Relaxed structures from a DFT study of SiClF2 adsorbed on Mo/Si-terminated tetragonal MoSi2(110)

They can include metastable forms and reference structures, such as a clean host or a free molecule. Learned potentials proposed many of the starting structures, and made any amorphous part.

A slab (ClF2Mo28Si57), relaxed in rev-vdW-DF2 with the first 42 atoms held:
88
Lattice="12.0174 0 0 -6.0044 10.4182 0 0 0 22.5" pbc="T T F"
Si 10.746 0.245 6
Mo 8.155 0.744 6
Si 5.564 1.243 6
Si 3.021 1.733 6
Mo 0.43 2.232 6
Si 9.857 2.732 6
Si 7.314 3.222 6
Mo 4.723 3.721 6
Si 2.132 4.22 6
Si -0.411 4.71 6
Mo -3.002 5.209 6
Si 6.424 5.708 6
Si 3.881 6.198 6
Mo 1.29 6.697 6
Si -1.301 7.197 6
Si -3.844 7.686 6
Mo 5.583 8.186 6
Si 2.992 8.685 6
Si 0.449 9.175 6
Mo -2.142 9.674 6
Si -4.733 10.173 6
Mo 0 0 8.274
Si 9.426 0.499 8.274
Si 6.884 0.989 8.274
Mo 4.293 1.488 8.274
Si 1.702 1.988 8.274
Si -0.841 2.477 8.274
Mo 8.585 2.977 8.274
Si 5.994 3.476 8.274
Si 3.451 3.966 8.274
Mo 0.86 4.465 8.274
Si -1.731 4.964 8.274
Si 7.744 5.454 8.274
Mo 5.153 5.953 8.274
Si 2.562 6.452 8.274
Si 0.019 6.942 8.274
Mo -2.572 7.441 8.274
Si 6.854 7.941 8.274
Si 4.312 8.431 8.274
Mo 1.721 8.93 8.274
Si -0.871 9.429 8.274
Si -3.413 9.919 8.274
Mo 8.149 0.75 10.513
Mo 0.427 2.209 10.546
Mo 4.725 3.741 10.533
Mo -3.001 5.21 10.519
Mo 1.291 6.696 10.523
Si -3.818 7.684 10.527
Mo 5.582 8.184 10.507
Si 2.968 8.692 10.528
Mo -2.137 9.677 10.514
Si 10.732 0.243 10.568
Si 5.562 1.253 10.569
Si 3.021 1.738 10.58
Si 9.858 2.73 10.582
Si 7.313 3.227 10.571
Si 2.13 4.215 10.576
Si -0.409 4.701 10.578
Si 6.426 5.709 10.584
Si 3.879 6.197 10.585
Si -1.289 7.194 10.569
Si 0.44 9.18 10.567
Si -4.721 10.167 10.568
Mo 4.296 1.505 12.725
Mo 8.582 2.983 12.728
Mo 0.858 4.448 12.732
Mo -2.559 7.456 12.708
Si 6.938 7.94 12.689
Si 4.237 8.461 12.689
Mo 1.715 8.945 12.709
Si 9.385 0.516 12.843
Si 6.899 0.994 12.826
Si 5.97 3.493 12.838
Si 3.483 3.974 12.837
Si -1.755 4.972 12.84
Si 7.788 5.454 12.832
Mo 5.167 6.023 12.787
Si 2.517 6.451 12.84
Si 0.059 6.935 12.844
Si -0.903 9.443 12.832
Si -3.37 9.928 12.848
Mo 5.993 10.316 12.775
Si 1.654 1.965 12.881
Si -0.808 2.443 12.879
Si 5.821 9.382 15.08
Cl 5.365 7.019 15.217
F -4.924 9.298 16.069
F 4.606 9.769 16.07

A slab (ClF2Mo28Si57), relaxed in rev-vdW-DF2 with the first 42 atoms held:
88
Lattice="12.0174 0 0 -6.0044 10.4182 0 0 0 22.5" pbc="T T F"
Si 10.746 0.245 6
Mo 8.155 0.744 6
Si 5.564 1.243 6
Si 3.021 1.733 6
Mo 0.43 2.232 6
Si 9.857 2.732 6
Si 7.314 3.222 6
Mo 4.723 3.721 6
Si 2.132 4.22 6
Si -0.411 4.71 6
Mo -3.002 5.209 6
Si 6.424 5.708 6
Si 3.881 6.198 6
Mo 1.29 6.697 6
Si -1.301 7.197 6
Si -3.844 7.686 6
Mo 5.583 8.186 6
Si 2.992 8.685 6
Si 0.449 9.175 6
Mo -2.142 9.674 6
Si -4.733 10.173 6
Mo 0 0 8.274
Si 9.426 0.499 8.274
Si 6.884 0.989 8.274
Mo 4.293 1.488 8.274
Si 1.702 1.988 8.274
Si -0.841 2.477 8.274
Mo 8.585 2.977 8.274
Si 5.994 3.476 8.274
Si 3.451 3.966 8.274
Mo 0.86 4.465 8.274
Si -1.731 4.964 8.274
Si 7.744 5.454 8.274
Mo 5.153 5.953 8.274
Si 2.562 6.452 8.274
Si 0.019 6.942 8.274
Mo -2.572 7.441 8.274
Si 6.854 7.941 8.274
Si 4.312 8.431 8.274
Mo 1.721 8.93 8.274
Si -0.871 9.429 8.274
Si -3.413 9.919 8.274
Mo 8.166 0.746 10.514
Mo 0.43 2.232 10.527
Si 7.309 3.219 10.549
Mo 4.707 3.719 10.508
Mo 9.011 5.196 10.538
Mo 1.29 6.694 10.513
Mo 5.587 8.191 10.51
Mo -2.137 9.69 10.537
Si 10.749 0.247 10.577
Si 5.555 1.25 10.566
Si 3.017 1.737 10.587
Si 9.867 2.728 10.564
Si 2.128 4.22 10.573
Si -0.415 4.707 10.582
Si 6.425 5.716 10.563
Si 3.879 6.203 10.562
Si -1.302 7.189 10.568
Si -3.84 7.691 10.569
Si 2.999 8.681 10.56
Si 0.451 9.167 10.563
Si -4.729 10.175 10.576
Mo 0.01 0.006 12.728
Si 6.912 0.92 12.743
Si 5.984 3.55 12.73
Mo 0.854 4.458 12.728
Mo 5.15 5.965 12.712
Mo -2.57 7.439 12.72
Mo 1.731 8.92 12.709
Si 9.409 0.487 12.845
Mo 4.363 1.509 12.798
Si 1.683 1.996 12.842
Mo 8.5 2.949 12.773
Si 3.477 3.983 12.834
Si 7.766 5.477 12.846
Si 2.538 6.428 12.823
Si 0.042 6.929 12.821
Si 6.835 7.959 12.82
Si 4.338 8.447 12.813
Si -0.886 9.399 12.824
Si -0.84 2.473 12.859
Si -1.787 4.942 12.875
Si -3.365 9.924 12.855
Si 7.673 2.622 15.119
Cl 5.43 1.725 15.242
F 8.289 1.535 16.138
F 7.339 3.869 16.088

A slab (ClF2Mo28Si57), relaxed in rev-vdW-DF2 with the first 42 atoms held:
88
Lattice="12.0174 0 0 -6.0044 10.4182 0 0 0 22.5" pbc="T T F"
Si 10.746 0.245 6
Mo 8.155 0.744 6
Si 5.564 1.243 6
Si 3.021 1.733 6
Mo 0.43 2.232 6
Si 9.857 2.732 6
Si 7.314 3.222 6
Mo 4.723 3.721 6
Si 2.132 4.22 6
Si -0.411 4.71 6
Mo -3.002 5.209 6
Si 6.424 5.708 6
Si 3.881 6.198 6
Mo 1.29 6.697 6
Si -1.301 7.197 6
Si -3.844 7.686 6
Mo 5.583 8.186 6
Si 2.992 8.685 6
Si 0.449 9.175 6
Mo -2.142 9.674 6
Si -4.733 10.173 6
Mo 0 0 8.274
Si 9.426 0.499 8.274
Si 6.884 0.989 8.274
Mo 4.293 1.488 8.274
Si 1.702 1.988 8.274
Si -0.841 2.477 8.274
Mo 8.585 2.977 8.274
Si 5.994 3.476 8.274
Si 3.451 3.966 8.274
Mo 0.86 4.465 8.274
Si -1.731 4.964 8.274
Si 7.744 5.454 8.274
Mo 5.153 5.953 8.274
Si 2.562 6.452 8.274
Si 0.019 6.942 8.274
Mo -2.572 7.441 8.274
Si 6.854 7.941 8.274
Si 4.312 8.431 8.274
Mo 1.721 8.93 8.274
Si -0.871 9.429 8.274
Si -3.413 9.919 8.274
Mo 8.156 0.744 10.516
Mo 0.43 2.232 10.521
Mo 4.726 3.725 10.523
Mo -2.997 5.207 10.516
Mo 1.283 6.7 10.514
Mo 5.582 8.18 10.528
Mo -2.142 9.676 10.518
Si 10.746 0.244 10.569
Si 5.565 1.245 10.567
Si 3.021 1.735 10.57
Si 9.857 2.731 10.572
Si 7.314 3.222 10.575
Si 2.131 4.221 10.57
Si -0.411 4.71 10.574
Si 6.44 5.706 10.554
Si 3.868 6.2 10.559
Si -1.303 7.198 10.571
Si -3.845 7.686 10.578
Si 2.992 8.685 10.573
Si 0.448 9.176 10.57
Si -4.733 10.171 10.569
Mo 4.295 1.496 12.721
Mo 8.586 2.977 12.728
Mo 0.865 4.468 12.729
Mo 5.138 5.947 12.735
Mo -2.574 7.443 12.729
Mo 1.718 8.931 12.727
Mo 6.012 10.414 12.723
Si 9.402 0.499 12.82
Si 6.908 0.993 12.817
Si 1.678 1.988 12.825
Si -0.815 2.478 12.825
Si 5.961 3.483 12.844
Si 3.472 3.957 12.839
Si -1.761 4.972 12.831
Si 7.756 5.452 12.83
Si 2.548 6.455 12.816
Si 0.047 6.939 12.824
Si 4.338 8.426 12.843
Si -0.897 9.427 12.822
Si -3.39 9.916 12.82
Si 6.813 7.934 12.855
Si 4.915 5.716 15.238
Cl 3.241 4.547 15.915
F 6.139 4.986 16.011
F 4.702 7.072 16.098
